Relaxed point defects in PtZn6O8 (C2/m)

Each is one defect in a periodic cell, named by the atoms that it adds and removes. Nearby atoms may have rearranged, and its site needn't be the most stable one. Unless it was free, the lattice is the bulk crystal's, which may come from another functional.

O in place of one Zn atom (O49Pt6Zn35, charge -2), loosely relaxed in r2SCAN:
90
Lattice="0 9.5919 0 1.3489 0 -9.5792 -11.7209 4.7959 0.1385" pbc="T T T"
Pt 1.279 9.598 -9.564
Zn -7.047 7.927 -9.32
Zn -7.048 11.244 -9.32
O -4.96 4.793 -8.959
O -2.189 1.604 -8.552
O -1.972 4.801 -8.57
O 0.682 1.631 -8.503
O 0.833 4.798 -8.471
O -2.191 7.997 -8.549
O 0.68 7.966 -8.506
O -8.92 4.795 -8.154
O -8.753 7.983 -8.219
O -8.754 11.194 -8.219
O -6.138 4.793 -8.004
O -5.768 8.013 -7.853
O -5.764 11.168 -7.857
Zn -3.62 4.801 -7.566
Zn -3.816 7.982 -7.534
Zn -3.812 11.204 -7.533
Zn -0.734 1.611 -7.153
Zn -0.733 7.989 -7.153
Zn -0.626 4.802 -7.136
Zn -9.001 6.369 -7.074
Zn -9.004 9.588 -7.065
Zn -9.001 12.811 -7.077
Zn -5.992 3.233 -6.822
Zn -5.989 6.35 -6.82
Zn -5.967 9.594 -6.686
O -4.012 3.246 -6.401
O -4.012 6.349 -6.397
O -3.978 9.592 -6.358
O -1.018 3.2 -5.981
O -1.02 6.401 -5.979
O -1.002 9.596 -5.997
O -10.512 6.407 -5.771
O -10.52 9.592 -5.764
O -10.514 12.778 -5.771
O -7.547 6.374 -5.674
O -7.581 9.586 -5.652
O -7.55 12.791 -5.678
Zn -2.739 3.21 -4.939
Zn -2.741 6.395 -4.935
Zn -2.697 9.598 -4.915
Pt 0.653 3.197 -4.789
Pt 0.653 6.394 -4.791
Pt 0.663 9.592 -4.803
Zn -7.676 4.783 -4.485
Zn -7.684 7.958 -4.495
Zn -7.691 11.211 -4.496
O -2.842 1.613 -3.779
O -2.838 4.8 -3.778
O -2.842 7.99 -3.778
O 0.109 1.594 -3.688
O 0.092 4.796 -3.684
O 0.105 7.996 -3.691
O -9.424 4.792 -3.486
O -9.427 8.002 -3.484
O -9.43 11.177 -3.481
O -6.402 4.787 -3.054
O -6.401 7.972 -3.074
O -6.403 11.199 -3.078
Zn -4.464 4.797 -2.753
Zn -4.475 7.994 -2.743
Zn -4.475 11.187 -2.743
Zn -1.376 1.601 -2.382
Zn -1.374 4.798 -2.386
Zn -1.377 7.995 -2.381
Zn -9.677 6.372 -2.258
Zn -9.624 9.588 -2.264
Zn -9.682 12.808 -2.254
Zn -6.648 9.585 -1.937
Zn -6.592 3.256 -1.744
Zn -6.588 6.307 -1.731
O -4.603 3.195 -1.585
O -4.602 6.394 -1.581
O -4.657 9.59 -1.567
O -1.712 9.594 -1.251
O -1.645 3.209 -1.222
O -1.646 6.386 -1.223
O -11.216 6.377 -0.967
O -8.273 6.561 -1.02
O -11.129 9.595 -0.967
O -8.275 12.61 -1.021
O -11.222 12.812 -0.966
O -8.225 9.587 -0.85
Zn -3.346 3.203 -0.133
Zn -3.344 6.402 -0.131
Zn -3.374 9.596 -0.133
Pt -0.001 3.198 -0.013
Pt -0.003 6.399 -0.011

O in place of one Zn atom (O49Pt6Zn35, charge -4), loosely relaxed in r2SCAN:
90
Lattice="0 9.5919 0 1.3489 0 -9.5792 -11.7209 4.7959 0.1385" pbc="T T T"
Zn -7.079 11.131 -9.259
Zn -7.111 4.755 -9.19
Zn -7.114 7.976 -9.216
O -2.141 1.577 -8.658
O -2.181 7.987 -8.658
O -2.195 4.797 -8.632
O 0.601 4.796 -8.639
O 0.709 1.597 -8.515
O 0.695 7.967 -8.541
O -8.784 11.242 -8.366
O -8.799 7.916 -8.314
O -8.826 4.787 -8.182
O -5.707 11.176 -7.924
O -5.807 4.732 -7.765
O -5.762 8 -7.849
Zn -3.839 4.841 -7.635
Zn -3.825 7.948 -7.643
Zn -3.781 11.169 -7.632
Zn -0.742 1.599 -7.199
Zn -0.669 4.768 -7.193
Zn -0.746 7.992 -7.205
Zn -9.023 6.48 -7.066
Zn -9.017 12.65 -7.081
Zn -6.004 6.41 -6.714
O -3.746 3.238 -6.584
Zn -5.801 3.038 -6.453
O -3.808 9.527 -6.528
Zn -5.843 9.733 -6.46
O -4.012 6.392 -6.4
O -1.05 6.384 -6.058
O -0.991 3.172 -6.01
O -0.987 9.589 -6.023
O -10.502 6.386 -5.769
O -10.58 9.567 -5.793
O -10.556 12.756 -5.806
O -7.65 12.812 -5.709
O -7.593 6.365 -5.642
O -7.513 9.513 -5.603
Zn -2.757 3.119 -4.97
Zn -2.724 6.37 -4.979
Zn -2.74 9.622 -4.955
O -5.4 11.31 -4.984
Pt 0.644 3.19 -4.81
Pt 0.612 6.355 -4.836
Pt 0.65 9.571 -4.819
Zn -7.467 11.142 -4.565
Zn -7.741 4.74 -4.542
Zn -7.755 8.011 -4.534
O -2.8 1.577 -3.768
O -2.889 4.768 -3.832
O -2.879 7.973 -3.822
O 0.115 1.554 -3.681
O 0.037 4.773 -3.721
O 0.057 7.991 -3.723
O -9.487 11.167 -3.499
O -9.437 4.765 -3.445
O -9.45 7.97 -3.424
O -6.469 4.768 -3.072
Zn -4.758 11.199 -3.137
O -6.475 7.925 -3.035
Zn -4.498 4.749 -2.785
Zn -4.502 7.964 -2.786
O -6.829 11.166 -2.719
Zn -1.401 1.595 -2.406
Zn -1.424 4.768 -2.424
Zn -1.402 7.998 -2.427
Zn -9.69 6.364 -2.26
Zn -9.652 9.609 -2.298
Zn -9.668 12.723 -2.292
Zn -6.658 6.342 -1.885
Zn -6.658 3.227 -1.785
Zn -6.648 9.498 -1.812
O -4.677 3.136 -1.669
O -4.658 9.612 -1.715
O -4.668 6.356 -1.606
O -1.699 3.194 -1.266
O -1.698 6.384 -1.31
O -1.665 9.578 -1.25
O -11.171 6.373 -0.965
O -11.179 9.577 -1.018
O -11.182 12.801 -0.999
O -8.252 6.335 -0.833
O -8.297 9.51 -0.834
O -8.311 12.817 -0.816
Zn -3.407 9.599 -0.255
Zn -3.405 3.191 -0.213
Zn -3.337 6.37 -0.194
Pt -0.032 6.377 -0.053
Pt -0.035 3.199 -0.024
Pt -0.035 9.581 -0.007

O in place of one Zn atom (O49Pt6Zn35, charge -1, atomic moments summing to 0.9 μB), loosely relaxed in r2SCAN:
90
Lattice="0 9.5919 0 1.3489 0 -9.5792 -11.7209 4.7959 0.1385" pbc="T T T"
Pt 1.304 9.581 -9.566
Zn -7.051 7.924 -9.338
Zn -7.05 11.254 -9.338
O -5.099 4.799 -8.774
O -2.18 1.605 -8.557
O -2.054 4.799 -8.57
O -2.179 7.993 -8.554
O 0.714 1.61 -8.5
O 0.804 4.788 -8.486
O 0.713 7.967 -8.498
O -8.861 4.791 -8.171
O -8.747 7.984 -8.237
O -8.746 11.19 -8.238
O -6.098 4.808 -7.855
O -5.757 8.015 -7.871
O -5.761 11.185 -7.866
Zn -3.801 8.015 -7.558
Zn -3.804 11.181 -7.562
Zn -3.556 4.795 -7.419
Zn -0.716 1.596 -7.16
Zn -0.716 7.986 -7.156
Zn -0.627 4.785 -7.146
Zn -9.015 6.374 -7.092
Zn -9.019 9.589 -7.089
Zn -9.017 12.803 -7.093
Zn -5.973 3.11 -6.667
Zn -5.972 6.507 -6.666
Zn -5.974 9.599 -6.697
O -4.022 3.224 -6.382
O -4.022 6.371 -6.386
O -3.993 9.597 -6.362
O -1.022 3.189 -5.996
O -1.021 6.388 -5.998
O -1.005 9.588 -6.002
O -10.509 6.394 -5.77
O -10.519 9.582 -5.768
O -10.513 12.774 -5.77
O -7.575 6.39 -5.671
O -7.592 9.589 -5.681
O -7.579 12.788 -5.669
Zn -2.708 3.178 -4.916
Zn -2.707 6.409 -4.919
Zn -2.689 9.597 -4.924
Pt 0.648 3.185 -4.796
Pt 0.647 6.389 -4.798
Pt 0.656 9.585 -4.803
Zn -7.713 4.794 -4.502
Zn -7.728 7.99 -4.507
Zn -7.729 11.188 -4.506
O -2.837 1.597 -3.773
O -2.836 4.796 -3.799
O -2.835 7.996 -3.781
O 0.1 1.587 -3.689
O 0.085 4.787 -3.691
O 0.1 7.988 -3.691
O -9.426 4.787 -3.483
O -9.438 7.994 -3.477
O -9.439 11.172 -3.476
O -6.387 4.806 -3.111
O -6.392 8.013 -3.125
O -6.394 11.19 -3.123
Zn -4.453 4.811 -2.761
Zn -4.464 8.02 -2.753
Zn -4.466 11.184 -2.738
Zn -1.37 1.593 -2.373
Zn -1.377 4.797 -2.388
Zn -1.371 7.997 -2.376
Zn -9.64 9.583 -2.257
Zn -9.663 6.366 -2.244
Zn -9.659 12.803 -2.244
Zn -6.599 3.232 -1.881
Zn -6.597 6.383 -1.875
Zn -6.648 9.601 -1.938
O -4.619 3.208 -1.596
O -4.619 6.407 -1.596
O -4.666 9.597 -1.56
O -1.657 3.204 -1.221
O -1.656 6.386 -1.221
O -1.694 9.589 -1.234
O -11.204 6.372 -0.974
O -8.229 6.529 -1.013
O -11.154 9.586 -0.976
O -8.225 12.653 -1.01
O -11.199 12.795 -0.975
O -8.228 9.59 -0.86
Zn -3.354 3.194 -0.146
Zn -3.354 6.408 -0.145
Zn -3.359 9.595 -0.14
Pt -0.011 3.185 -0.013
Pt -0.013 6.393 -0.009

O in place of one Zn atom (O49Pt6Zn35, charge -3, atomic moments summing to 0.9 μB), loosely relaxed in r2SCAN:
90
Lattice="0 9.5919 0 1.3489 0 -9.5792 -11.7209 4.7959 0.1385" pbc="T T T"
Zn -7.111 8 -9.258
Zn -7.09 11.149 -9.283
Zn -7.108 4.769 -9.239
O -2.159 1.568 -8.631
O -2.197 4.766 -8.591
O 0.601 4.788 -8.644
O -2.182 7.967 -8.628
O 0.715 1.595 -8.518
O 0.701 7.965 -8.535
O -8.778 11.242 -8.362
O -8.783 7.918 -8.33
O -8.808 4.787 -8.202
O -5.761 8 -7.875
O -5.738 11.182 -7.91
O -5.804 4.727 -7.801
Zn -3.833 4.791 -7.593
Zn -3.81 7.957 -7.604
Zn -3.794 11.159 -7.616
Zn -0.733 1.59 -7.198
Zn -0.647 4.771 -7.184
Zn -0.737 7.98 -7.198
Zn -9.028 6.478 -7.084
Zn -9.039 12.666 -7.096
Zn -5.996 6.399 -6.737
Zn -5.939 9.648 -6.602
Zn -5.885 3.083 -6.534
O -3.846 3.189 -6.491
O -3.893 9.545 -6.479
O -4.013 6.377 -6.401
O -0.999 3.169 -6.016
O -1.044 6.378 -6.04
O -0.996 9.582 -6.024
O -10.506 6.383 -5.78
O -10.57 9.57 -5.787
O -10.556 12.756 -5.806
O -7.588 6.376 -5.669
O -7.662 12.815 -5.705
O -7.482 9.544 -5.563
Zn -2.727 6.373 -4.97
Zn -2.733 9.609 -4.96
Zn -2.708 3.143 -4.946
O -5.377 11.41 -4.878
Pt 0.639 3.183 -4.813
Pt 0.608 6.364 -4.828
Pt 0.65 9.572 -4.817
Zn -7.63 11.167 -4.579
Zn -7.734 4.777 -4.544
Zn -7.75 8.007 -4.54
O -2.783 1.57 -3.768
O -2.877 4.774 -3.819
O -2.873 7.975 -3.814
O 0.113 1.555 -3.687
O 0.048 4.772 -3.718
O 0.065 7.995 -3.71
O -9.432 4.77 -3.457
O -9.471 11.168 -3.498
O -9.447 7.974 -3.441
O -6.452 4.77 -3.086
O -6.456 7.922 -3.049
Zn -4.638 11.196 -3.011
O -6.721 11.175 -2.85
Zn -4.482 4.757 -2.771
Zn -4.487 7.959 -2.771
Zn -1.384 1.576 -2.398
Zn -1.414 4.771 -2.412
Zn -1.403 7.992 -2.415
Zn -9.69 6.368 -2.274
Zn -9.682 9.596 -2.303
Zn -9.691 12.743 -2.3
Zn -6.645 6.344 -1.891
Zn -6.645 9.508 -1.875
Zn -6.649 3.227 -1.829
O -4.661 9.609 -1.682
O -4.673 3.145 -1.639
O -4.663 6.356 -1.589
O -1.699 3.184 -1.267
O -1.705 6.38 -1.29
O -1.679 9.571 -1.235
O -11.17 6.364 -0.973
O -11.182 9.575 -1.013
O -11.179 12.797 -0.993
O -8.25 6.353 -0.857
O -8.274 9.548 -0.875
O -8.291 12.807 -0.855
Zn -3.38 3.178 -0.195
Zn -3.347 6.342 -0.164
Zn -3.408 9.571 -0.213
Pt -0.038 6.378 -0.054
Pt -0.035 3.19 -0.036
Pt -0.038 9.576 -0.011

O in place of one Pt atom (O49Pt5Zn36, charge -2), loosely relaxed in r2SCAN:
90
Lattice="0 9.5919 0 1.3489 0 -9.5792 -11.7209 4.7959 0.1385" pbc="T T T"
Zn -7.034 4.794 -9.351
Zn -7.007 7.978 -9.361
O 0.4 9.59 -9.434
Zn -7.009 11.197 -9.363
O -2.232 1.633 -8.505
O -2.137 4.801 -8.497
O -2.227 7.972 -8.503
O 0.753 1.819 -8.435
O 0.814 4.796 -8.419
O 0.756 7.775 -8.439
O -8.694 8.011 -8.312
O -8.693 11.164 -8.311
O -8.403 4.793 -8.059
O -5.572 4.799 -7.983
O -5.727 7.992 -7.892
O -5.732 11.196 -7.891
Zn -3.699 4.799 -7.392
Zn -3.792 7.969 -7.398
Zn -3.798 11.215 -7.402
Zn -0.693 1.621 -7.19
Zn -9.081 6.335 -7.234
Zn -0.685 7.977 -7.189
Zn -9.078 12.842 -7.234
Zn -0.652 4.795 -7.138
Zn -9.006 9.589 -7.112
Zn -5.991 3.269 -6.808
Zn -5.991 6.33 -6.808
Zn -5.948 9.593 -6.745
O -3.976 9.593 -6.258
O -3.998 3.2 -6.24
O -3.999 6.394 -6.237
O -0.989 3.197 -5.966
O -0.988 6.396 -5.97
O -0.972 9.596 -6.038
O -10.436 6.414 -5.782
O -10.44 12.774 -5.786
O -7.549 6.409 -5.713
O -10.45 9.594 -5.748
O -7.555 9.586 -5.716
O -7.549 12.768 -5.712
Zn -2.614 9.595 -4.855
Zn -2.651 3.175 -4.843
Zn -2.648 6.428 -4.844
Pt -11.024 4.797 -4.714
Pt -11.03 7.99 -4.67
Pt -11.031 11.197 -4.671
Zn -7.717 4.793 -4.61
Zn -7.682 7.974 -4.581
Zn -7.682 11.198 -4.584
O 0.084 1.569 -3.78
O 0.08 8.025 -3.782
O -2.743 1.579 -3.652
O -2.808 4.801 -3.728
O 0.098 4.796 -3.71
O -2.743 8.018 -3.651
O -9.399 4.796 -3.477
O -9.368 7.999 -3.496
O -9.367 11.186 -3.498
O -6.392 4.797 -3.159
O -6.366 7.996 -3.145
O -6.366 11.187 -3.146
Zn -4.439 4.8 -2.725
Zn -4.409 7.99 -2.696
Zn -4.409 11.19 -2.696
Zn -1.214 1.597 -2.273
Zn -1.344 4.794 -2.348
Zn -9.696 6.403 -2.286
Zn -1.212 7.986 -2.271
Zn -9.685 9.594 -2.316
Zn -9.693 12.781 -2.288
Zn -6.613 3.201 -2.004
Zn -6.612 6.391 -2.001
Zn -6.628 9.592 -2.006
O -4.652 3.204 -1.557
O -4.653 6.39 -1.55
O -4.682 9.591 -1.549
O -1.696 3.228 -1.154
O -1.698 6.358 -1.151
O -11.2 6.628 -1.137
O -1.799 9.591 -1.053
O -11.195 12.55 -1.142
O -11.154 9.59 -1.026
O -8.192 6.393 -0.938
O -8.206 9.588 -0.932
O -8.19 12.787 -0.937
Zn -3.377 3.22 -0.095
Zn -3.374 6.387 -0.09
Pt -0.001 3.227 -0.02
Pt 0.001 6.369 -0.023
Zn -3.551 9.598 -0.002

O in place of one Pt atom (O49Pt5Zn36, charge -4), loosely relaxed in r2SCAN:
90
Lattice="0 9.5919 0 1.3489 0 -9.5792 -11.7209 4.7959 0.1385" pbc="T T T"
Zn -7.078 4.832 -9.382
Zn -7.028 7.997 -9.37
Zn -7.011 11.225 -9.393
O 0.22 9.878 -8.665
O -2.214 1.746 -8.498
O -2.089 4.859 -8.529
O -2.143 8.065 -8.528
O 0.819 4.535 -8.44
O 0.702 1.656 -8.303
O -8.701 7.836 -8.294
O -8.647 10.973 -8.334
O 0.782 7.307 -8.239
O -8.386 4.7 -8.021
O -5.592 4.839 -8.045
O -5.722 8.024 -7.926
O -5.753 11.227 -7.913
Zn -3.698 4.82 -7.508
Zn -3.742 8.043 -7.496
Zn -3.819 11.244 -7.489
Zn -9.201 12.737 -7.345
Zn -0.603 4.944 -7.159
Zn -0.584 8.171 -7.234
Zn -0.842 1.681 -7.057
Zn -9.018 6.228 -7.118
Zn -9.009 9.46 -7.113
Zn -6.042 3.316 -6.867
Zn -5.941 6.369 -6.825
Zn -5.945 9.616 -6.763
O -3.973 6.422 -6.377
O -4.032 3.256 -6.343
O -3.983 9.635 -6.334
O -0.995 3.318 -5.959
O -0.983 6.497 -5.971
O -1.012 9.662 -5.921
O -10.442 9.679 -5.766
O -7.481 6.397 -5.685
O -10.414 6.46 -5.732
O -7.542 9.551 -5.713
O -7.549 12.752 -5.713
O -10.44 12.899 -5.744
Zn -2.728 3.191 -4.911
Zn -2.677 6.403 -4.921
Zn -2.707 9.559 -4.811
Pt -11.026 8.068 -4.684
Pt -11.033 11.287 -4.682
Zn -7.694 4.758 -4.592
Pt -11.043 4.869 -4.648
Zn -7.656 11.183 -4.583
Zn -7.613 7.965 -4.526
O -2.863 1.633 -3.776
O -2.819 4.791 -3.766
O -2.874 7.924 -3.793
O 0.071 1.691 -3.746
O 0.101 4.878 -3.737
O 0.09 8.072 -3.717
O -9.374 4.818 -3.462
O -9.353 8.008 -3.51
O -9.354 11.216 -3.509
O -6.367 4.867 -3.144
O -6.303 8.083 -3.109
O -6.355 11.226 -3.131
Zn -4.403 4.898 -2.703
Zn -4.348 11.167 -2.57
Zn -4.211 8.213 -2.456
Zn -1.345 4.66 -2.398
Zn -9.683 9.616 -2.354
Zn -1.23 1.381 -2.279
Zn -9.718 6.43 -2.28
Zn -9.707 12.794 -2.267
Zn -1.142 7.94 -2.145
Zn -6.569 3.248 -2.016
Zn -6.549 6.489 -1.995
Zn -6.617 9.647 -1.947
O -2.178 9.437 -1.692
O -4.62 3.283 -1.562
O -4.604 6.474 -1.519
O -4.78 9.715 -1.3
O -1.675 3.062 -1.211
O -1.656 6.19 -1.166
O -11.178 6.279 -1.073
O -11.142 9.313 -1.1
O -11.13 12.384 -1.069
O -8.166 6.424 -0.961
O -8.162 12.818 -0.952
O -8.245 9.602 -0.942
Pt 0.002 2.983 -0.057
Zn -3.327 3.278 -0.119
Zn -3.289 6.481 -0.075
Zn -3.067 9.722 -0.017
Pt -11.682 10.888 0.106

O in place of one Pt atom (O49Pt5Zn36, charge -1, atomic moments summing to 0.9 μB), loosely relaxed in r2SCAN:
90
Lattice="0 9.5919 0 1.3489 0 -9.5792 -11.7209 4.7959 0.1385" pbc="T T T"
O 0.37 9.601 -9.466
Zn -6.996 7.98 -9.364
Zn -6.996 11.193 -9.362
Zn -7.036 4.791 -9.33
O -2.218 1.626 -8.508
O -2.135 4.797 -8.497
O -2.214 7.974 -8.51
O 0.752 1.902 -8.402
O 0.814 4.795 -8.428
O 0.753 7.703 -8.393
O -8.69 8.015 -8.316
O -8.691 11.168 -8.311
O -8.496 4.798 -8.126
O -5.599 4.795 -7.962
O -5.726 7.988 -7.891
O -5.726 11.192 -7.886
Zn -3.711 4.788 -7.408
Zn -3.792 7.96 -7.418
Zn -3.794 11.21 -7.41
Zn -0.717 1.617 -7.173
Zn -9.053 6.348 -7.211
Zn -0.717 7.984 -7.17
Zn -9.054 12.841 -7.211
Zn -0.671 4.797 -7.135
Zn -8.99 9.59 -7.104
Zn -5.975 3.252 -6.791
Zn -5.977 6.34 -6.792
Zn -5.939 9.588 -6.737
O -3.992 6.386 -6.252
O -3.967 9.584 -6.271
O -3.993 3.196 -6.249
O -0.986 3.202 -5.963
O -0.985 6.398 -5.962
O -0.965 9.596 -6.025
O -10.451 6.411 -5.789
O -10.459 9.595 -5.761
O -10.445 12.779 -5.78
O -7.553 6.406 -5.716
O -7.553 9.589 -5.714
O -7.553 12.775 -5.717
Zn -2.627 9.586 -4.859
Zn -2.655 3.17 -4.849
Zn -2.657 6.412 -4.849
Pt -11.019 4.798 -4.706
Pt -11.03 7.993 -4.672
Pt -11.029 11.196 -4.671
Zn -7.704 4.793 -4.604
Zn -7.671 7.975 -4.58
Zn -7.671 11.202 -4.582
O 0.102 1.574 -3.763
O 0.108 8.025 -3.756
O -2.736 1.573 -3.658
O -2.807 4.792 -3.727
O 0.11 4.8 -3.704
O -2.734 8.011 -3.655
O -9.391 4.797 -3.476
O -9.366 7.996 -3.501
O -9.364 11.187 -3.502
O -6.401 4.799 -3.148
O -6.363 7.995 -3.14
O -6.364 11.191 -3.139
Zn -4.451 4.802 -2.739
Zn -4.404 7.986 -2.701
Zn -4.406 11.196 -2.703
Zn -1.356 4.799 -2.353
Zn -1.231 1.627 -2.296
Zn -9.66 6.401 -2.303
Zn -1.225 7.971 -2.287
Zn -9.674 9.592 -2.324
Zn -9.66 12.78 -2.302
Zn -6.615 3.201 -1.994
Zn -6.615 6.394 -1.992
Zn -6.628 9.593 -2.006
O -4.653 3.207 -1.562
O -4.656 6.388 -1.556
O -4.677 9.593 -1.563
O -11.187 6.695 -1.157
O -11.187 12.485 -1.152
O -1.7 3.229 -1.145
O -1.701 6.365 -1.141
O -11.159 9.598 -1.027
O -1.771 9.6 -1.047
O -8.203 6.388 -0.931
O -8.216 9.589 -0.937
O -8.201 12.789 -0.931
Zn -3.396 3.22 -0.097
Zn -3.395 6.377 -0.092
Pt 0.003 3.234 -0.026
Pt -0.004 6.365 -0.014
Zn -3.577 9.598 -0.005

O in place of one Pt atom (O49Pt5Zn36, charge -3, atomic moments summing to 0.9 μB), loosely relaxed in r2SCAN:
90
Lattice="0 9.5919 0 1.3489 0 -9.5792 -11.7209 4.7959 0.1385" pbc="T T T"
Zn -7.087 4.836 -9.371
Zn -7.02 8 -9.357
Zn -7.011 11.237 -9.379
O 0.262 9.929 -8.845
O -2.184 1.689 -8.503
O -2.096 4.837 -8.522
O -2.14 8.046 -8.53
O 0.652 1.617 -8.387
O 0.82 4.615 -8.418
O 0.808 7.523 -8.34
O -8.706 7.88 -8.279
O -8.666 11.051 -8.314
O -8.434 4.755 -8.048
O -5.613 4.834 -8.026
O -5.719 8.023 -7.914
O -5.746 11.215 -7.91
Zn -3.717 4.806 -7.515
Zn -3.745 8.026 -7.496
Zn -3.809 11.216 -7.503
Zn -9.133 12.775 -7.276
Zn -0.637 8.068 -7.196
Zn -0.63 4.875 -7.141
Zn -8.948 6.285 -7.086
Zn -9.005 9.504 -7.11
Zn -0.841 1.656 -7.033
Zn -6.014 3.297 -6.848
Zn -5.928 6.374 -6.812
Zn -5.933 9.613 -6.744
O -4.013 3.229 -6.358
O -3.958 6.407 -6.374
O -3.969 9.617 -6.334
O -0.97 6.448 -5.965
O -0.994 9.615 -5.952
O -0.991 3.282 -5.944
O -10.435 6.46 -5.782
O -7.463 6.414 -5.661
O -7.54 9.572 -5.715
O -10.435 9.661 -5.748
O -10.438 12.847 -5.749
O -7.546 12.767 -5.717
Zn -2.741 3.173 -4.904
Zn -2.68 6.387 -4.913
Zn -2.705 9.547 -4.82
Pt -11.025 4.851 -4.675
Pt -11.014 8.049 -4.676
Pt -11.025 11.249 -4.659
Zn -7.677 4.771 -4.583
Zn -7.655 11.194 -4.579
Zn -7.613 7.997 -4.522
O -2.854 1.612 -3.775
O 0.08 1.653 -3.765
O -2.811 4.777 -3.76
O -2.847 7.916 -3.772
O 0.126 4.844 -3.7
O 0.107 8.07 -3.732
O -9.374 4.824 -3.475
O -9.351 8.011 -3.501
O -9.351 11.213 -3.498
O -6.365 4.849 -3.134
O -6.315 8.068 -3.095
O -6.36 11.224 -3.123
Zn -4.405 4.863 -2.705
Zn -4.359 11.158 -2.593
Zn -4.269 8.165 -2.506
Zn -1.352 4.687 -2.378
Zn -1.221 1.407 -2.278
Zn -9.702 6.427 -2.278
Zn -9.687 9.617 -2.325
Zn -9.691 12.807 -2.279
Zn -1.191 7.932 -2.212
Zn -6.568 3.241 -1.992
Zn -6.557 6.463 -1.981
Zn -6.634 9.643 -1.946
O -2.151 9.46 -1.663
O -4.617 3.256 -1.554
O -4.606 6.446 -1.525
O -4.785 9.683 -1.334
O -1.664 3.09 -1.197
O -1.659 6.227 -1.156
O -11.183 6.364 -1.077
O -11.159 12.387 -1.12
O -11.149 9.385 -1.029
O -8.173 6.428 -0.948
O -8.252 9.611 -0.925
O -8.176 12.825 -0.946
Zn -3.329 3.257 -0.112
Zn -3.305 6.451 -0.079
Zn -3.17 9.681 -0.071
Pt -0.002 3.046 -0.034
Pt -11.695 10.977 0.122

Zn in place of one O atom (O47Pt6Zn37, charge +2), loosely relaxed in r2SCAN:
90
Lattice="0 9.5919 0 1.3489 0 -9.5792 -11.7209 4.7959 0.1385" pbc="T T T"
Pt 1.336 3.195 -9.514
Pt 1.34 6.393 -9.514
Zn -6.856 7.855 -9.404
Zn -6.85 11.316 -9.4
Zn -7.053 4.793 -9.332
O -2.257 4.802 -8.621
O -2.195 1.597 -8.511
O -2.194 8.01 -8.516
O 0.784 1.576 -8.448
O 0.788 8.011 -8.446
O -8.737 4.789 -8.263
O 0.829 4.795 -8.254
O -8.682 7.933 -8.267
O -8.678 11.233 -8.264
O -5.805 4.8 -7.863
Zn -7.8 9.58 -7.771
O -5.87 8.111 -7.739
O -5.866 11.08 -7.732
Zn -3.85 4.801 -7.546
Zn -3.811 8.021 -7.481
Zn -3.81 11.168 -7.474
Zn -0.947 4.797 -7.212
Zn -0.714 1.608 -7.141
Zn -9.034 6.351 -7.055
Zn -0.715 7.99 -7.144
Zn -9.034 12.816 -7.055
Zn -5.968 3.209 -6.674
Zn -5.967 6.393 -6.675
O -4 3.196 -6.364
O -4 6.405 -6.366
Zn -9.881 9.58 -6.348
Zn -5.822 9.591 -6.277
O -3.939 9.592 -6.245
O -0.983 3.247 -6
O -0.985 6.349 -6.003
O -0.981 9.594 -5.989
O -10.514 6.417 -5.746
O -7.599 6.393 -5.677
O -7.753 9.587 -5.727
O -10.513 12.763 -5.746
O -7.599 12.782 -5.676
Zn -2.703 3.213 -4.912
Zn -2.703 6.4 -4.914
Pt 0.665 3.283 -4.795
Pt 0.665 6.303 -4.802
Zn -2.598 9.598 -4.834
Pt 0.655 9.591 -4.795
Zn -7.733 4.792 -4.533
Zn -7.761 7.94 -4.501
Zn -7.765 11.232 -4.502
O -2.798 4.806 -3.753
O -2.803 1.626 -3.741
O 0.099 1.597 -3.694
O -2.801 7.98 -3.737
O 0.099 7.987 -3.699
O 0.09 4.795 -3.647
O -9.425 4.793 -3.452
O -9.431 8.03 -3.42
O -9.435 11.149 -3.419
O -6.382 4.797 -3.166
O -6.413 8.022 -3.139
O -6.415 11.162 -3.139
Zn -4.423 4.798 -2.736
Zn -4.436 8.011 -2.728
Zn -4.436 11.182 -2.73
Zn -1.378 1.621 -2.339
Zn -1.412 4.797 -2.308
Zn -9.734 6.397 -2.303
Zn -1.373 7.972 -2.337
Zn -9.731 12.784 -2.301
Zn -9.688 9.589 -2.194
Zn -6.606 3.211 -2.022
Zn -6.603 6.381 -2.021
Zn -6.616 9.591 -1.947
O -4.663 3.192 -1.595
O -4.66 6.405 -1.597
O -4.658 9.597 -1.558
O -1.668 9.593 -1.187
O -1.663 3.205 -1.121
O -1.661 6.389 -1.118
O -8.219 6.343 -0.971
O -11.202 6.434 -0.956
O -11.199 12.747 -0.956
O -8.219 12.832 -0.967
O -11.175 9.59 -0.891
O -8.199 9.588 -0.824
Zn -3.419 3.162 -0.132
Zn -3.419 6.444 -0.133
Zn -3.374 9.603 -0.11
Pt -0.021 9.59 0.001
